Relaxed point defects in Sn5W8O22 (P63/m)

Each is one defect in a periodic cell, named by the atoms that it adds and removes. Nearby atoms may have rearranged, and its site needn't be the most stable one. Unless it was free, the lattice is the bulk crystal's, which may come from another functional.

Mo in place of one W atom (MoO132Sn30W47, charge -1, atomic moments summing to 0.9 μB), loosely relaxed in r2SCAN:
210
Lattice="11.6026 6.6988 0 0 13.3976 0 0 0 18.6323" pbc="T T T"
O 0.573 2.773 0.057
O 5.988 4.823 0.056
O 1.188 5.805 0.056
O 8.921 5.806 0.055
O 4.438 9.471 0.055
O 2.121 11.52 0.061
O 9.856 11.521 0.057
O 5.056 12.503 0.054
O 8.307 16.168 0.054
W 1.077 1.11 1.116
W 4.296 5.213 1.112
W 2.373 7.074 1.113
W 10.108 7.077 1.114
W 4.945 7.81 1.112
W 0.426 11.913 1.117
W 8.163 11.912 1.113
W 6.24 13.773 1.111
W 8.813 14.507 1.113
Sn 0.006 4.461 1.282
Sn 3.869 11.166 1.283
Sn 7.743 17.865 1.281
O 2.271 2.304 2.322
O 4.73 3.585 2.319
O 2.748 5.512 2.282
O 5.46 6.321 2.283
O 0.746 7.514 2.323
O 8.478 7.515 2.321
O 3.404 8.268 2.281
O 11.138 8.27 2.28
O 6.137 9.002 2.318
O 0.859 10.282 2.325
O 8.596 10.285 2.319
O 6.614 12.211 2.281
O 1.592 13.02 2.284
O 9.327 13.019 2.283
O 4.613 14.212 2.318
O 7.271 14.966 2.28
O 10.005 15.698 2.321
O 10.48 18.91 2.282
W 0.001 8.931 3.178
W 7.737 8.934 3.173
W 3.871 15.63 3.173
O -0.001 0.002 4.661
O 3.355 3.587 4.659
Sn 2.209 5.388 4.675
Sn 5.832 5.921 4.671
O 3.867 6.699 4.661
O 6.823 7.809 4.658
O 1.43 8.71 4.665
O 9.163 8.713 4.66
Sn 3.562 8.788 4.673
Sn 11.298 8.788 4.693
O 7.211 10.285 4.657
Sn 6.076 12.09 4.672
Sn 1.962 12.62 4.703
Sn 9.701 12.618 4.678
O 7.735 13.397 4.66
O 2.967 14.506 4.66
O 10.694 14.504 4.663
O 5.304 15.409 4.657
Sn 7.434 15.486 4.669
O 11.084 16.981 4.665
Sn 9.946 18.79 4.699
W 7.733 8.934 6.148
W 3.878 15.632 6.146
W 0 8.938 6.154
O 2.283 2.306 6.992
O 4.738 3.588 6.999
O 2.747 5.511 7.03
O 5.458 6.325 7.03
O 0.741 7.514 7.001
O 8.47 7.511 6.986
O 3.397 8.267 7.032
O 11.142 8.275 7.028
O 6.13 9.005 6.999
O 0.856 10.284 7.01
O 8.594 10.288 6.994
O 6.615 12.209 7.031
O 1.589 13.022 7.027
O 9.321 13.026 7.029
O 4.615 14.207 6.995
O 7.265 14.964 7.033
O 9.998 15.705 7
O 10.474 18.912 7.035
Sn 0.007 4.434 8.025
Sn 7.752 4.48 8.042
Sn 3.848 11.173 8.046
W 1.088 1.12 8.218
W 4.296 5.214 8.205
W 2.366 7.071 8.206
W 10.109 7.095 8.205
W 4.939 7.812 8.206
W 0.423 11.925 8.222
W 8.164 11.912 8.207
W 6.236 13.769 8.207
W 8.807 14.511 8.205
O 0.615 2.801 9.215
O 5.985 4.825 9.261
O 1.188 5.805 9.258
O 8.916 5.816 9.263
O 9.44 8.581 9.331
O 4.43 9.469 9.263
O 2.115 11.527 9.271
O 9.856 11.533 9.256
O 5.057 12.498 9.264
O 8.295 16.168 9.263
O 3.308 3.93 9.371
O 6.542 7.59 9.371
O 1.751 8.575 9.372
O 7.176 10.628 9.371
O 2.696 14.279 9.366
O 10.415 14.303 9.37
O 5.615 15.265 9.372
O 11.026 17.336 9.379
W 2.791 5.586 10.424
W 5.364 6.323 10.427
W 3.441 8.183 10.428
Mo 11.167 8.2 10.425
W 6.669 12.28 10.427
W 9.239 13.028 10.426
W 7.303 14.88 10.427
W 10.512 19.007 10.443
W 1.493 13.035 10.452
Sn 3.838 2.226 10.605
Sn 7.773 8.906 10.591
Sn 11.598 15.654 10.595
O 1.214 1.196 11.616
O 1.603 4.402 11.63
O 4.333 5.131 11.601
O 6.986 5.88 11.635
O 9.978 7.035 11.648
O 2.277 7.076 11.601
O 4.986 7.884 11.602
O 3.01 9.808 11.636
O 10.725 9.846 11.638
O 5.477 11.089 11.635
O 0.463 11.83 11.608
O 8.21 11.835 11.601
O 3.14 12.575 11.637
O 10.864 12.607 11.636
O 6.147 13.769 11.603
O 8.855 14.59 11.6
O 6.864 16.504 11.636
O 9.324 17.776 11.632
W 3.876 11.159 12.487
W 11.599 11.17 12.478
W 7.73 17.856 12.485
Sn 1.667 1.309 13.878
Sn 9.652 7.469 13.899
O 0.526 3.124 13.96
Sn 4.17 4.608 13.958
O 6.301 4.684 13.976
O 0.915 5.601 13.98
O 8.639 5.582 13.969
O 3.87 6.699 13.971
Sn 1.905 7.481 13.959
Sn 5.531 8.005 13.958
O 4.395 9.81 13.976
Sn 0.309 11.316 13.951
Sn 8.047 11.307 13.96
O 2.446 11.384 13.974
O 10.176 11.401 13.975
O 4.785 12.287 13.974
O 0.014 13.397 13.982
O 7.737 13.398 13.972
Sn 5.772 14.176 13.962
Sn 9.395 14.706 13.959
O 8.251 16.506 13.973
W 0.01 4.468 15.453
W 7.738 4.466 15.458
W 3.871 11.164 15.46
O 1.608 4.399 16.313
O 6.994 5.884 16.313
O 3.013 9.812 16.315
O 10.756 9.813 16.307
O 5.473 11.095 16.313
O 3.132 12.581 16.316
O 10.866 12.581 16.316
O 6.15 13.775 16.349
O 6.881 16.511 16.314
O 9.337 17.797 16.312
O 1.133 1.189 16.364
O 4.338 5.131 16.353
O 2.281 7.079 16.352
O 10.018 7.076 16.359
O 4.995 7.886 16.351
O 0.473 11.825 16.358
O 8.208 11.828 16.353
O 8.864 14.584 16.351
Sn 3.862 2.23 17.349
Sn 7.746 8.929 17.35
Sn 0.002 8.938 17.354
W 2.797 5.589 17.52
W 5.37 6.324 17.521
W 3.447 8.185 17.52
W 11.186 8.183 17.517
W 6.666 12.286 17.519
W 1.501 13.023 17.52
W 9.239 13.021 17.52
W 7.314 14.883 17.519
W 10.532 18.989 17.52
O 3.303 3.928 18.579
O 6.555 7.593 18.578
O 1.755 8.576 18.579
O 9.49 8.578 18.579
O 7.172 10.626 18.578
O 2.689 14.291 18.584
O 10.422 14.292 18.58
O 5.622 15.273 18.576
O 11.037 17.323 18.583

Mo in place of one W atom (MoO308Sn70W111), loosely relaxed in r2SCAN:
490
Lattice="0 0 18.6323 19.3377 -6.6988 0 15.4702 13.3976 0" pbc="T T T"
O 12.172 -3.929 0.053
O 19.906 -3.928 0.053
O 9.848 -1.879 0.052
O 17.584 -1.878 0.056
O 5.05 -0.892 0.054
O 12.785 -0.893 0.054
O 20.521 -0.892 0.054
O 8.303 2.771 0.053
O 16.039 2.77 0.053
O 23.775 2.77 0.054
O 5.982 4.82 0.054
O 13.717 4.821 0.053
O 21.452 4.821 0.053
O 29.188 4.82 0.051
O 8.919 5.808 0.052
O 16.654 5.807 0.053
O 24.39 5.806 0.053
O 32.124 5.807 0.052
O 12.172 9.47 0.053
O 19.906 9.47 0.052
O 17.584 11.521 0.052
W 20.413 -5.587 1.112
W 8.159 -1.487 1.112
W 15.894 -1.487 1.114
W 23.629 -1.487 1.113
W 6.235 0.376 1.113
W 13.969 0.375 1.113
W 21.705 0.376 1.113
W 8.81 1.111 1.112
W 16.545 1.111 1.113
W 24.281 1.111 1.114
W 12.027 5.212 1.112
W 19.761 5.213 1.112
W 27.498 5.211 1.112
W 10.103 7.075 1.112
W 17.838 7.076 1.112
W 25.574 7.074 1.112
W 33.308 7.075 1.111
W 12.679 7.81 1.113
W 20.413 7.811 1.112
W 28.149 7.809 1.112
W 15.894 11.911 1.112
Sn 11.601 -2.234 1.277
Sn 19.338 -2.232 1.278
Sn 7.735 4.467 1.277
Sn 15.471 4.466 1.278
Sn 23.205 4.466 1.277
Sn 30.94 4.467 1.277
Sn 19.337 11.164 1.277
O 18.87 -5.131 2.28
O 13.87 -4.397 2.318
O 21.604 -4.397 2.318
O 16.33 -3.113 2.32
O 6.611 -1.188 2.282
O 14.345 -1.188 2.282
O 22.08 -1.189 2.282
O 1.591 -0.379 2.28
O 9.326 -0.379 2.281
O 17.06 -0.379 2.283
O 24.796 -0.38 2.283
O 4.608 0.812 2.319
O 12.342 0.812 2.319
O 20.078 0.814 2.319
O 27.814 0.812 2.318
O 7.268 1.568 2.282
O 15.002 1.567 2.282
O 22.738 1.566 2.283
O 10.001 2.302 2.319
O 17.736 2.303 2.319
O 25.473 2.301 2.32
O 4.727 3.585 2.32
O 12.462 3.585 2.319
O 20.196 3.586 2.319
O 27.933 3.584 2.319
O 10.479 5.511 2.281
O 18.213 5.512 2.282
O 25.951 5.51 2.281
O 13.194 6.319 2.281
O 20.928 6.321 2.281
O 28.666 6.318 2.28
O 16.212 7.512 2.319
O 23.948 7.512 2.319
O 31.681 7.511 2.316
O 11.136 8.266 2.282
O 18.871 8.268 2.28
O 26.608 8.265 2.282
O 13.869 9 2.32
O 21.606 9 2.319
O 16.329 10.284 2.319
O 24.066 10.284 2.319
O 14.345 12.209 2.28
W 15.47 -4.466 3.168
W 3.867 2.232 3.169
W 11.602 2.233 3.169
W 19.336 2.234 3.17
W 27.073 2.232 3.17
W 15.47 8.932 3.169
W 23.207 8.932 3.17
Sn 19.032 -4.612 4.65
O 16.9 -4.689 4.654
O 14.948 -3.118 4.658
O 22.684 -3.119 4.657
Sn 6.082 -1.307 4.657
Sn 13.813 -1.309 4.658
Sn 21.549 -1.312 4.657
Sn 9.695 -0.776 4.657
Sn 17.429 -0.778 4.657
Sn 25.166 -0.783 4.657
O -0.001 -0.001 4.654
O 7.735 0.002 4.657
O 15.467 -0.002 4.657
O 23.205 -0.007 4.657
O 2.96 1.105 4.655
O 10.691 1.11 4.658
O 18.426 1.11 4.658
O 26.164 1.106 4.657
O 5.296 2.01 4.658
O 13.029 2.005 4.657
O 20.765 2.008 4.657
O 28.502 2.005 4.657
Sn 7.431 2.089 4.657
Sn 15.161 2.085 4.657
Sn 22.9 2.081 4.657
O 11.084 3.583 4.658
O 18.816 3.584 4.658
O 26.554 3.581 4.658
Sn 9.95 5.39 4.657
Sn 17.679 5.393 4.657
Sn 25.423 5.394 4.657
Sn 33.152 5.39 4.655
Sn 13.565 5.919 4.657
Sn 21.293 5.923 4.656
Sn 29.038 5.921 4.656
O 11.605 6.697 4.657
O 19.333 6.702 4.657
O 27.079 6.7 4.656
O 14.564 7.806 4.658
O 22.297 7.808 4.657
O 30.033 7.807 4.656
O 16.897 8.71 4.657
O 24.636 8.707 4.657
Sn 11.297 8.783 4.656
Sn 19.029 8.788 4.657
Sn 26.771 8.787 4.656
O 14.948 10.281 4.657
O 22.688 10.283 4.657
Sn 17.43 12.618 4.655
W 15.471 -4.467 6.143
W 3.868 2.23 6.143
W 11.602 2.232 6.146
W 19.336 2.234 6.145
W 27.072 2.231 6.145
W 15.469 8.932 6.145
W 23.207 8.932 6.145
O 18.869 -5.134 7.031
O 13.873 -4.401 6.996
O 21.602 -4.404 6.993
O 16.33 -3.115 6.994
O 6.611 -1.188 7.033
O 14.346 -1.19 7.034
O 22.079 -1.19 7.034
O 1.588 -0.379 7.033
O 9.325 -0.379 7.034
O 17.06 -0.38 7.033
O 24.794 -0.382 7.034
O 4.609 0.81 6.994
O 12.343 0.811 6.996
O 20.078 0.814 6.996
O 27.813 0.81 6.996
O 7.267 1.567 7.033
O 15.002 1.566 7.033
O 22.737 1.565 7.033
O 10.001 2.301 6.997
O 17.736 2.302 6.997
O 25.472 2.299 6.996
O 4.723 3.583 6.996
O 12.462 3.584 6.995
O 20.196 3.586 6.995
O 27.931 3.583 6.996
O 10.478 5.51 7.034
O 18.213 5.512 7.033
O 25.951 5.51 7.033
O 13.193 6.318 7.033
O 20.927 6.321 7.033
O 28.665 6.317 7.034
O 16.211 7.514 6.996
O 23.948 7.512 6.996
O 31.684 7.505 6.988
O 11.135 8.264 7.032
O 18.871 8.267 7.034
O 26.608 8.265 7.032
O 13.868 8.999 6.995
O 21.606 9 6.997
O 16.327 10.286 6.995
O 24.066 10.284 6.996
O 14.344 12.209 7.035
Sn 11.601 -2.234 8.038
Sn 19.338 -2.232 8.037
Sn 7.733 4.467 8.038
Sn 15.471 4.465 8.037
Sn 23.205 4.465 8.038
Sn 30.936 4.462 8.033
Sn 19.336 11.162 8.037
W 20.413 -5.584 8.203
W 8.159 -1.487 8.203
W 15.895 -1.488 8.203
W 23.627 -1.489 8.203
W 6.235 0.375 8.202
W 13.97 0.374 8.203
W 21.704 0.375 8.204
W 8.809 1.111 8.203
W 16.545 1.11 8.203
W 24.279 1.109 8.202
W 12.027 5.211 8.203
W 19.761 5.212 8.202
W 27.498 5.21 8.203
W 10.102 7.073 8.203
W 17.838 7.076 8.203
W 25.574 7.074 8.202
W 33.303 7.079 8.202
W 12.678 7.809 8.202
W 20.413 7.81 8.203
W 28.15 7.808 8.203
W 15.893 11.91 8.202
O 19.907 -3.935 9.25
O 12.172 -3.929 9.262
O 9.848 -1.879 9.263
O 17.585 -1.878 9.262
O 5.05 -0.893 9.261
O 12.786 -0.894 9.262
O 20.52 -0.893 9.263
O 8.302 2.77 9.262
O 16.038 2.77 9.262
O 23.774 2.769 9.262
O 5.98 4.819 9.262
O 13.717 4.82 9.261
O 21.452 4.821 9.262
O 29.188 4.819 9.262
O 8.918 5.806 9.263
O 16.653 5.807 9.262
O 24.39 5.806 9.262
O 32.122 5.803 9.259
O 12.17 9.468 9.261
O 19.906 9.469 9.264
O 17.583 11.521 9.262
O 17.216 -4.831 9.356
O 14.902 -2.772 9.368
O 22.635 -2.772 9.37
O 2.68 0.893 9.37
O 10.417 0.892 9.37
O 18.153 0.892 9.369
O 25.888 0.89 9.368
O 5.619 1.878 9.368
O 13.355 1.876 9.369
O 21.089 1.877 9.37
O 28.826 1.877 9.369
O 11.033 3.928 9.369
O 18.768 3.928 9.368
O 26.504 3.927 9.369
O 14.286 7.59 9.367
O 22.021 7.591 9.369
O 29.756 7.589 9.369
O 17.223 8.577 9.37
O 24.959 8.577 9.368
O 14.901 10.628 9.37
O 22.635 10.627 9.369
Mo 18.914 -5.217 10.424
W 6.657 -1.111 10.428
W 14.395 -1.112 10.428
W 22.127 -1.112 10.43
W 1.498 -0.375 10.433
W 9.233 -0.376 10.429
W 16.97 -0.376 10.429
W 24.703 -0.377 10.429
W 7.309 1.487 10.428
W 15.045 1.485 10.429
W 22.78 1.486 10.428
W 10.527 5.587 10.428
W 18.262 5.587 10.428
W 25.998 5.587 10.428
W 13.102 6.322 10.428
W 20.837 6.323 10.428
W 28.573 6.322 10.429
W 11.179 8.185 10.428
W 18.913 8.184 10.429
W 26.649 8.185 10.428
W 14.387 12.289 10.43
Sn 15.477 -4.468 10.589
Sn 3.868 2.234 10.594
Sn 11.602 2.232 10.592
Sn 19.336 2.232 10.594
Sn 27.072 2.23 10.592
Sn 15.468 8.93 10.592
Sn 23.206 8.932 10.592
O 20.462 -5.52 11.594
O 10.742 -3.586 11.635
O 18.465 -3.571 11.648
O 13.201 -2.301 11.635
O 20.937 -2.301 11.634
O 8.199 -1.567 11.598
O 15.937 -1.568 11.599
O 23.671 -1.568 11.599
O 3.123 -0.817 11.631
O 10.859 -0.814 11.635
O 18.597 -0.801 11.638
O 6.142 0.379 11.597
O 13.88 0.377 11.598
O 21.614 0.379 11.599
O 8.856 1.188 11.598
O 16.594 1.188 11.598
O 24.328 1.187 11.597
O 6.875 3.114 11.636
O 14.611 3.112 11.636
O 22.346 3.113 11.636
O 30.08 3.111 11.636
O 9.334 4.398 11.635
O 17.07 4.396 11.634
O 24.806 4.397 11.635
O 12.069 5.132 11.598
O 19.804 5.131 11.597
O 27.54 5.13 11.598
O 6.993 5.886 11.635
O 14.729 5.884 11.634
O 22.464 5.886 11.635
O 30.199 5.884 11.635
O 10.012 7.078 11.598
O 17.747 7.077 11.598
O 25.482 7.077 11.597
O 33.212 7.066 11.593
O 12.727 7.886 11.597
O 20.462 7.886 11.598
O 28.196 7.885 11.598
O 18.477 9.809 11.638
O 13.203 11.09 11.63
O 20.936 11.095 11.635
O 15.933 11.83 11.597
W 11.601 -2.234 12.486
W 19.333 -2.231 12.483
W 7.734 4.467 12.486
W 15.47 4.464 12.486
W 23.205 4.466 12.486
W 30.94 4.464 12.485
W 19.336 11.162 12.486
O 19.337 -6.696 13.973
Sn 17.376 -5.921 13.966
O 12.119 -3.584 13.974
O 19.859 -3.577 13.977
Sn 8.037 -2.089 13.975
Sn 15.782 -2.089 13.976
Sn 23.509 -2.083 13.976
O 10.171 -2.009 13.974
O 17.911 -1.999 13.98
O 4.774 -1.109 13.973
O 12.51 -1.11 13.974
O 20.246 -1.102 13.982
O 7.729 -0.002 13.975
O 15.474 -0.003 13.975
O 23.201 0.003 13.976
Sn 5.77 0.777 13.975
Sn 13.514 0.776 13.974
Sn 21.24 0.782 13.977
Sn 1.652 1.314 13.973
Sn 9.385 1.305 13.974
Sn 17.128 1.305 13.974
Sn 24.857 1.309 13.975
O 8.253 3.117 13.974
O 15.991 3.115 13.974
O 23.723 3.116 13.974
Sn 11.908 4.617 13.974
Sn 19.646 4.612 13.974
Sn 27.377 4.608 13.974
O 6.306 4.693 13.975
O 14.042 4.691 13.974
O 21.778 4.693 13.974
O 29.512 4.686 13.972
O 8.644 5.592 13.974
O 16.381 5.588 13.974
O 24.116 5.588 13.974
O 31.849 5.588 13.971
O 11.603 6.704 13.974
O 19.34 6.699 13.974
O 27.072 6.695 13.974
Sn 9.642 7.481 13.974
Sn 17.378 7.475 13.974
Sn 25.112 7.475 13.974
Sn 13.258 8.009 13.974
Sn 20.994 8.006 13.974
Sn 28.725 8.005 13.974
O 12.123 9.815 13.973
O 19.86 9.815 13.974
Sn 15.776 11.312 13.979
O 17.908 11.387 13.974
W 11.601 -2.233 15.462
W 19.34 -2.229 15.464
W 7.735 4.468 15.462
W 15.471 4.464 15.462
W 23.205 4.466 15.462
W 30.941 4.466 15.461
W 19.337 11.165 15.462
O 20.463 -5.509 16.349
O 10.741 -3.585 16.313
O 18.48 -3.583 16.314
O 13.201 -2.301 16.313
O 20.94 -2.3 16.316
O 8.2 -1.567 16.35
O 3.127 -0.812 16.312
O 10.86 -0.813 16.313
O 18.599 -0.811 16.32
O 8.857 1.188 16.35
O 6.875 3.115 16.313
O 14.611 3.113 16.313
O 22.346 3.115 16.313
O 30.082 3.114 16.312
O 9.335 4.399 16.312
O 17.071 4.396 16.313
O 24.806 4.397 16.313
O 12.07 5.133 16.35
O 27.54 5.131 16.35
O 6.994 5.887 16.314
O 14.73 5.884 16.313
O 22.464 5.887 16.313
O 30.199 5.886 16.31
O 10.013 7.079 16.35
O 17.747 7.078 16.35
O 33.216 7.08 16.349
O 20.462 7.887 16.35
O 28.196 7.887 16.349
O 18.477 9.812 16.311
O 13.204 11.097 16.311
O 20.937 11.097 16.312
O 15.938 11.831 16.349
O 15.937 -1.569 16.353
O 23.672 -1.566 16.351
O 6.142 0.38 16.351
O 13.879 0.378 16.351
O 21.614 0.381 16.352
O 16.594 1.187 16.351
O 24.329 1.189 16.352
O 19.805 5.132 16.35
O 25.482 7.078 16.351
O 12.729 7.888 16.351
Sn 15.47 -4.464 17.354
Sn 3.869 2.234 17.354
Sn 11.602 2.233 17.356
Sn 19.337 2.232 17.356
Sn 27.073 2.231 17.355
Sn 15.469 8.931 17.354
Sn 23.206 8.933 17.355
W 18.913 -5.211 17.518
W 6.658 -1.11 17.519
W 14.394 -1.111 17.52
W 22.13 -1.11 17.52
W 1.5 -0.374 17.518
W 9.233 -0.376 17.519
W 16.97 -0.377 17.521
W 24.705 -0.375 17.52
W 7.31 1.488 17.52
W 15.046 1.486 17.52
W 22.781 1.487 17.521
W 10.528 5.589 17.519
W 18.262 5.588 17.519
W 25.998 5.588 17.519
W 13.103 6.323 17.52
W 20.837 6.324 17.519
W 28.573 6.323 17.518
W 11.18 8.186 17.519
W 18.913 8.186 17.518
W 26.648 8.185 17.519
W 14.395 12.288 17.517
O 17.223 -4.82 18.578
O 14.9 -2.771 18.58
O 22.636 -2.77 18.579
O 2.684 0.893 18.578
O 10.418 0.892 18.579
O 18.153 0.892 18.58
O 25.889 0.892 18.58
O 5.62 1.879 18.58
O 13.356 1.878 18.579
O 21.09 1.879 18.58
O 28.827 1.879 18.578
O 11.033 3.929 18.579
O 18.768 3.929 18.58
O 26.505 3.928 18.578
O 14.287 7.591 18.579
O 22.021 7.592 18.578
O 29.757 7.591 18.577
O 17.223 8.578 18.578
O 24.959 8.577 18.58
O 14.901 10.628 18.577
O 22.635 10.628 18.578

Ru in place of one W atom (O132RuSn30W47, charge -4), loosely relaxed in r2SCAN:
210
Lattice="11.6026 6.6988 0 0 13.3976 0 0 0 18.6323" pbc="T T T"
O 5.979 4.823 0.044
O 8.923 5.809 0.043
O 8.305 16.163 0.044
O 0.581 2.778 0.067
O 1.172 5.812 0.065
O 4.433 9.477 0.06
O 2.124 11.52 0.062
O 9.851 11.508 0.068
O 5.047 12.498 0.061
W 1.075 1.11 1.113
W 4.285 5.216 1.099
W 2.37 7.074 1.11
W 10.11 7.079 1.1
W 4.943 7.808 1.108
W 0.423 11.911 1.109
W 8.159 11.911 1.113
W 6.235 13.774 1.11
W 8.811 14.501 1.102
Sn 0.002 4.466 1.271
Sn 7.735 4.466 1.253
Sn 3.868 11.163 1.285
O 2.268 2.307 2.324
O 4.725 3.581 2.312
O 2.744 5.512 2.277
O 5.456 6.318 2.274
O 0.737 7.51 2.323
O 8.474 7.515 2.312
O 3.402 8.266 2.282
O 11.136 8.265 2.278
O 6.138 9.003 2.319
O 0.86 10.278 2.318
O 8.599 10.279 2.323
O 6.61 12.212 2.284
O 1.588 13.017 2.284
O 9.323 13.019 2.28
O 4.606 14.213 2.321
O 7.27 14.966 2.274
O 10.006 15.7 2.313
O 10.478 18.911 2.274
W 3.868 2.237 3.172
W 7.737 8.929 3.171
W 11.6 15.629 3.171
O 3.349 3.588 4.658
Sn 2.214 5.391 4.706
Sn 5.83 5.927 4.697
O 3.868 6.702 4.659
O 6.829 7.805 4.657
O 1.43 8.705 4.657
O 9.168 8.707 4.657
Sn 3.557 8.786 4.693
Sn 11.296 8.783 4.702
O 7.216 10.284 4.657
Sn 6.081 12.085 4.693
Sn 1.965 12.623 4.693
Sn 9.695 12.62 4.703
O 0.002 13.395 4.659
O 7.732 13.397 4.659
O 2.956 14.506 4.658
O 10.69 14.502 4.657
O 5.297 15.41 4.659
Sn 7.424 15.482 4.696
O 11.081 16.979 4.656
Sn 9.952 18.784 4.695
W 3.862 2.238 6.161
W -0.001 8.923 6.159
W 7.744 8.937 6.159
O 2.26 2.325 6.993
O 4.74 3.574 7
O 2.757 5.51 7.019
O 5.465 6.336 7.016
O 0.727 7.494 6.992
O 8.463 7.508 6.997
O 3.395 8.272 7.024
O 11.129 8.258 7.019
O 6.138 9.024 6.993
O 0.877 10.27 6.994
O 8.618 10.281 6.992
O 6.612 12.205 7.023
O 1.596 13.021 7.022
O 9.322 13.03 7.019
O 4.586 14.201 6.997
O 7.254 14.965 7.019
O 10.004 15.715 6.997
O 10.488 18.897 7.018
Sn 0.003 4.466 8.039
Sn 3.868 11.164 8.046
Sn 7.736 4.465 8.054
W 1.058 1.111 8.205
W 4.307 5.229 8.21
W 2.378 7.061 8.208
W 10.111 7.057 8.211
W 4.94 7.821 8.205
W 0.435 11.909 8.205
W 8.169 11.926 8.207
W 6.23 13.767 8.206
W 8.792 14.512 8.21
O 0.562 2.782 9.241
O 1.18 5.794 9.24
O 9.865 11.523 9.239
O 5.991 4.837 9.259
O 8.929 5.792 9.26
O 4.426 9.476 9.264
O 2.126 11.527 9.262
O 5.053 12.493 9.262
O 8.288 16.169 9.26
O 3.317 3.928 9.364
O 6.553 7.61 9.37
O 1.741 8.559 9.373
O 9.478 8.563 9.364
O 7.189 10.627 9.372
O 2.674 14.31 9.371
O 10.413 14.306 9.363
O 5.607 15.269 9.37
O 11.048 17.318 9.37
W 5.364 6.348 10.42
W 3.43 8.179 10.423
W 6.674 12.281 10.422
W 1.499 13.037 10.422
W 7.295 14.869 10.421
W 10.55 18.98 10.421
W 2.72 5.53 10.504
W 11.165 8.281 10.504
W 9.326 12.987 10.505
Sn 3.844 2.26 10.596
Sn 7.772 8.941 10.598
Sn 11.591 15.597 10.599
O 1.144 1.193 11.618
O 1.67 4.443 11.595
O 4.345 5.129 11.6
O 6.992 5.887 11.636
O 2.265 7.094 11.621
O 10.005 7.071 11.601
O 4.978 7.892 11.609
O 10.743 9.731 11.598
O 2.999 9.818 11.639
O 5.47 11.087 11.639
O 0.479 11.84 11.608
O 8.197 11.812 11.619
O 3.134 12.592 11.64
O 10.793 12.623 11.596
O 6.147 13.763 11.608
O 8.859 14.596 11.6
O 6.875 16.508 11.64
O 9.34 17.794 11.639
W 7.736 4.466 12.477
W 3.868 11.166 12.478
Ru 0.002 4.464 12.694
Sn 1.713 1.268 13.923
Sn 4.145 4.632 13.913
Sn 1.914 7.548 13.922
Sn 9.674 7.493 13.912
Sn 5.528 8.01 13.93
Sn 0.304 11.304 13.932
Sn 7.976 11.281 13.923
Sn 5.772 14.18 13.932
Sn 9.388 14.672 13.913
O 6.3 4.677 13.97
O 8.636 5.604 13.969
O 3.872 6.718 13.969
O 4.398 9.818 13.974
O 2.435 11.376 13.975
O 4.767 12.299 13.974
O 0.017 13.384 13.969
O 7.719 13.391 13.969
O 8.271 16.514 13.97
O 0.616 3.017 14.065
O 0.944 5.725 14.064
O 10.039 11.341 14.063
W 0 4.466 15.289
W 7.735 4.466 15.442
W 3.868 11.165 15.455
O 1.594 4.449 16.324
O 4.321 5.132 16.35
O 6.978 5.878 16.302
O 10.022 7.09 16.348
O 3.006 9.819 16.314
O 10.794 9.794 16.328
O 5.465 11.09 16.312
O 3.133 12.584 16.313
O 10.817 12.551 16.322
O 6.143 13.767 16.35
O 6.892 16.504 16.305
O 9.335 17.813 16.303
O 1.155 1.185 16.354
O 2.265 7.105 16.352
O 4.986 7.893 16.35
O 0.476 11.832 16.351
O 8.185 11.803 16.355
O 8.865 14.572 16.35
Sn 3.854 2.248 17.344
Sn 7.753 8.936 17.345
Sn 11.594 15.613 17.345
W 2.751 5.584 17.485
W 5.353 6.328 17.51
W 3.438 8.188 17.52
W 11.197 8.224 17.486
W 6.659 12.28 17.52
W 1.504 13.025 17.521
W 9.258 12.988 17.486
W 7.313 14.87 17.509
W 10.538 18.996 17.508
O 3.292 3.928 18.571
O 6.551 7.595 18.571
O 1.745 8.579 18.581
O 9.492 8.583 18.571
O 7.167 10.619 18.584
O 2.69 14.294 18.584
O 10.422 14.283 18.573
O 5.617 15.272 18.571
O 11.036 17.325 18.571
